Relaxed point defects in Mg2CuGaSe4 (Pmn21)

Each is one defect in a periodic cell, named by the atoms that it adds and removes. Nearby atoms may have rearranged, and its site needn't be the most stable one. Unless it was free, the lattice is the bulk crystal's, which may come from another functional.

One Ga vacancy (Cu8Ga7Mg16Se32, net moment 3 μB), relaxed in r2SCAN+rVV10:
63
Lattice="8.1174 7.0299 -6.6667 16.2348 0 -13.3334 -16.2348 -14.0599 0" pbc="T T T"
Se 12.148 -1.083 -17.59
Se 20.274 5.935 -17.578
Se 18.266 2.268 -17.484
Se 10.166 -4.777 -17.362
Mg 10.123 -2.352 -16.669
Ga 16.235 1.214 -16.701
Mg 18.255 4.703 -16.654
Se 8.117 -5.981 -14.42
Se 4.024 -6.002 -14.255
Se 12.199 1.034 -14.253
Se 16.235 1.103 -14.295
Se 2.018 -9.353 -14.079
Se 10.143 -2.295 -14.084
Mg 6.144 -4.803 -13.425
Mg 10.091 -4.803 -13.425
Cu 0 -8.189 -13.327
Ga 4.036 -8.229 -13.339
Cu 8.117 -1.154 -13.333
Ga 12.148 -1.189 -13.323
Mg 2.03 -11.804 -13.217
Mg 14.205 2.256 -13.217
Se 0 -8.064 -10.906
Se 4.079 -1.095 -10.912
Se 8.117 -1.056 -10.905
Se 12.205 5.947 -10.923
Se 6.086 -4.762 -10.817
Se 10.129 2.289 -10.755
Se -2.048 -11.807 -10.696
Se 2.029 -4.717 -10.718
Mg -2.005 -9.382 -10.002
Cu 4.07 -5.874 -10.01
Ga 0 -5.841 -9.99
Mg 6.097 -2.327 -9.987
Mg 1.959 -2.215 -10.005
Ga 8.117 1.158 -9.971
Cu 12.191 1.218 -10.05
Mg 10.164 4.758 -9.994
Se -4.081 -5.995 -7.586
Se 0 -5.933 -7.573
Se 4.094 1.028 -7.588
Se 8.117 1.094 -7.563
Se -6.078 -9.305 -7.412
Se -2.026 -9.325 -7.417
Se 2.035 -2.279 -7.411
Se 6.099 -2.323 -7.412
Ga -4.03 -8.219 -6.656
Mg -2.06 -4.743 -6.679
Mg 2.06 -4.743 -6.679
Ga 4.081 -1.199 -6.672
Cu 0 -1.03 -6.67
Mg -6.076 -11.765 -6.619
Cu -8.117 -8.157 -6.623
Mg 6.076 2.295 -6.619
Se -8.117 -8.002 -4.294
Se 0 -1.038 -4.256
Se -10.147 -11.747 -4.051
Se -2.012 -4.741 -4.088
Cu -4.073 -5.812 -3.383
Mg -10.076 -9.245 -3.338
Mg -2.047 -2.272 -3.328
Cu 4.047 1.156 -3.344
Se -10.153 -9.309 -0.744
Se -2.039 -2.275 -0.745
